Relaxed crystal structures

Li3Ni4NbO8 (C2/m), relaxed in r2SCAN+U:
{"group": "C2/m", "cell": {"a": 10.196, "b": 5.996, "c": 5.991, "beta": 125.91}, "sites": [["Li", "2a", 0, 0, 0], ["Li", "4f", 0.25, 0.25, 0.5], ["Ni", "2b", 0, 0.5, 0], ["Ni", "2c", 0, 0, 0.5], ["Ni", "4e", 0.25, 0.25, 0], ["Nb", "2d", 0, 0.5, 0.5], ["O", "4i", 0.2499, 0, 0.7684], ["O", "4i", 0.2606, 0, 0.2588], ["O", "8j", 0.0024, 0.2622, 0.2645]]}

Li2Ni3TiO6 (Fmmm), relaxed in r2SCAN+U:
{"group": "Fmmm", "cell": {"a": 17.651, "b": 5.891, "c": 8.313}, "sites": [["Ti", "8g", 0.0909, 0, 0], ["Li", "8g", 0.256, 0, 0], ["Li", "8g", 0.4172, 0, 0], ["Ni", "8c", 0, 0.25, 0.25], ["Ni", "16l", 0.1709, 0.25, 0.25], ["O", "8h", 0, 0.2289, 0], ["O", "16o", 0.1602, 0.2399, 0], ["O", "16n", 0.0827, 0, 0.2387], ["O", "8d", 0.25, 0, 0.25]]}

Li4Ni3Fe4O11 (C2/m), relaxed in r2SCAN+U:
{"group": "C2/m", "cell": {"a": 9.421, "b": 4.102, "c": 10.518, "beta": 104.57}, "sites": [["Ni", "2a", 0, 0, 0], ["Ni", "4i", 0.2758, 0, 0.9124], ["Fe", "4i", 0.9074, 0, 0.3651], ["Fe", "4i", 0.1747, 0, 0.2727], ["Li", "4i", 0.3658, 0, 0.5445], ["Li", "4i", 0.4486, 0, 0.1735], ["O", "2b", 0, 0.5, 0], ["O", "4i", 0.8907, 0.5, 0.3611], ["O", "4i", 0.1892, 0.5, 0.2762], ["O", "4i", 0.2796, 0.5, 0.9079], ["O", "4i", 0.3775, 0.5, 0.5511], ["O", "4i", 0.4582, 0.5, 0.1904]]}

Li4Ni3Fe4O11 (Imm2), relaxed in r2SCAN+U:
{"group": "Imm2", "cell": {"a": 2.986, "b": 3.975, "c": 32.803}, "sites": [["Fe", "2a", 0, 0, 0], ["Fe", "2a", 0, 0, 0.0906], ["Fe", "2a", 0, 0, 0.182], ["Ni", "2a", 0, 0, 0.2782], ["Li", "2a", 0, 0, 0.3674], ["Li", "2a", 0, 0, 0.4558], ["Li", "2a", 0, 0, 0.5456], ["Li", "2a", 0, 0, 0.6341], ["Ni", "2a", 0, 0, 0.7311], ["Ni", "2a", 0, 0, 0.8231], ["Fe", "2a", 0, 0, 0.9094], ["O", "2b", 0, 0.5, 0.0032], ["O", "2b", 0, 0.5, 0.094], ["O", "2b", 0, 0.5, 0.1861], ["O", "2b", 0, 0.5, 0.2752], ["O", "2b", 0, 0.5, 0.3689], ["O", "2b", 0, 0.5, 0.4586], ["O", "2b", 0, 0.5, 0.5489], ["O", "2b", 0, 0.5, 0.6387], ["O", "2b", 0, 0.5, 0.7257], ["O", "2b", 0, 0.5, 0.8187], ["O", "2b", 0, 0.5, 0.9122]]}

Li2Ni2Tc2O7 (C2/m), relaxed in r2SCAN+U:
{"group": "C2/m", "cell": {"a": 9.95, "b": 4.019, "c": 6.445, "beta": 94.45}, "sites": [["Tc", "4i", 0.9306, 0.5, 0.2771], ["Ni", "4i", 0.2165, 0.5, 0.1491], ["Li", "4i", 0.1329, 0, 0.4087], ["O", "2b", 0, 0.5, 0], ["O", "4i", 0.2392, 0, 0.1539], ["O", "4i", 0.9174, 0, 0.2924], ["O", "4i", 0.1223, 0.5, 0.4208]]}

Li4Ni3Fe4O11 (I4mm), relaxed in r2SCAN+U:
{"group": "I4mm", "cell": {"a": 2.964, "c": 44.17}, "sites": [["Li", "2a", 0, 0, 0.9991], ["Li", "2a", 0, 0, 0.0891], ["Li", "2a", 0, 0, 0.1777], ["Li", "2a", 0, 0, 0.2663], ["Fe", "2a", 0, 0, 0.544], ["Fe", "2a", 0, 0, 0.6325], ["Fe", "2a", 0, 0, 0.7211], ["Fe", "2a", 0, 0, 0.8097], ["Ni", "2a", 0, 0, 0.3605], ["Ni", "2a", 0, 0, 0.9082], ["Ni", "2a", 0, 0, 0.4569], ["O", "2a", 0, 0, 0.5017], ["O", "2a", 0, 0, 0.0456], ["O", "2a", 0, 0, 0.5901], ["O", "2a", 0, 0, 0.1343], ["O", "2a", 0, 0, 0.6787], ["O", "2a", 0, 0, 0.223], ["O", "2a", 0, 0, 0.7673], ["O", "2a", 0, 0, 0.3129], ["O", "2a", 0, 0, 0.8567], ["O", "2a", 0, 0, 0.4058], ["O", "2a", 0, 0, 0.9531]]}

Li4Ni3Fe4O11 (P1), relaxed in r2SCAN+U:
{"group": "P1", "cell": {"a": 5.142, "b": 6.504, "c": 6.551, "alpha": 72.81, "beta": 104.96, "gamma": 83.13}, "sites": [["Fe", "1a", 0, 0, 0], ["Fe", "1a", 0.6401, 0.2652, 0.5456], ["Fe", "1a", 0.2798, 0.5394, 0.0807], ["Fe", "1a", 0.3679, 0.73, 0.4608], ["Ni", "1a", 0.9096, 0.8131, 0.6312], ["Ni", "1a", 0.0908, 0.1839, 0.367], ["Ni", "1a", 0.7288, 0.4523, 0.9131], ["Li", "1a", 0.5491, 0.0838, 0.173], ["Li", "1a", 0.1918, 0.3537, 0.7281], ["Li", "1a", 0.8155, 0.6379, 0.2708], ["Li", "1a", 0.459, 0.9115, 0.8251], ["O", "1a", 0.5014, -0.0029, 0.5001], ["O", "1a", 0.1321, 0.2729, 0.0478], ["O", "1a", 0.7533, 0.547, 0.588], ["O", "1a", 0.3879, 0.8126, 0.1388], ["O", "1a", 0.0328, 0.0923, 0.6793], ["O", "1a", 0.6756, 0.3642, 0.2298], ["O", "1a", 0.3196, 0.6319, 0.7718], ["O", "1a", 0.9732, 0.9045, 0.3198], ["O", "1a", 0.6151, 0.1747, 0.8602], ["O", "1a", 0.2493, 0.4508, 0.406], ["O", "1a", 0.8863, 0.7221, 0.9555]]}

Li4Ni3Fe4O11 (Cm), relaxed in r2SCAN+U:
{"group": "Cm", "cell": {"a": 9.837, "b": 2.956, "c": 13.812, "beta": 90.09}, "sites": [["Fe", "2a", 0, 0, 0], ["Fe", "2a", 0.5457, 0, 0.8167], ["Fe", "2a", 0.0945, 0, 0.6312], ["Fe", "2a", 0.4545, 0, 0.1839], ["Ni", "2a", 0.6382, 0, 0.4429], ["Ni", "2a", 0.3631, 0, 0.5419], ["Ni", "2a", 0.9064, 0, 0.3584], ["Li", "2a", 0.1846, 0, 0.2659], ["Li", "2a", 0.7283, 0, 0.0916], ["Li", "2a", 0.2726, 0, 0.9115], ["Li", "2a", 0.8162, 0, 0.7316], ["O", "2a", 0.0013, 0, 0.4995], ["O", "2a", 0.5401, 0, 0.3144], ["O", "2a", 0.082, 0, 0.1316], ["O", "2a", 0.6278, 0, 0.9485], ["O", "2a", 0.1718, 0, 0.7658], ["O", "2a", 0.7237, 0, 0.5867], ["O", "2a", 0.2748, 0, 0.4097], ["O", "2a", 0.8266, 0, 0.2211], ["O", "2a", 0.3743, 0, 0.0412], ["O", "2a", 0.9193, 0, 0.8586], ["O", "2a", 0.4648, 0, 0.6751]]}

Li4Ni3Fe4O11 (Cm), relaxed in r2SCAN+U:
{"group": "Cm", "cell": {"a": 15.142, "b": 4.039, "c": 6.594, "beta": 104.46}, "sites": [["Fe", "2a", 0, 0, 0], ["Fe", "2a", 0.9066, 0, 0.5501], ["Fe", "2a", 0.8141, 0, 0.0828], ["Fe", "2a", 0.0878, 0, 0.4517], ["Ni", "2a", 0.7242, 0, 0.6364], ["Ni", "2a", 0.2676, 0, 0.362], ["Ni", "2a", 0.1757, 0, 0.9092], ["Li", "2a", 0.6265, 0, 0.1735], ["Li", "2a", 0.5409, 0, 0.7279], ["Li", "2a", 0.4544, 0, 0.272], ["Li", "2a", 0.3679, 0, 0.8228], ["O", "2a", -0.0023, 0.5, -0.0011], ["O", "2a", 0.9011, 0.5, 0.5402], ["O", "2a", 0.8101, 0.5, 0.0885], ["O", "2a", 0.7166, 0.5, 0.6279], ["O", "2a", 0.6282, 0.5, 0.1827], ["O", "2a", 0.5379, 0.5, 0.721], ["O", "2a", 0.4513, 0.5, 0.2723], ["O", "2a", 0.3647, 0.5, 0.8237], ["O", "2a", 0.2774, 0.5, 0.3656], ["O", "2a", 0.1871, 0.5, 0.9136], ["O", "2a", 0.0907, 0.5, 0.4606]]}
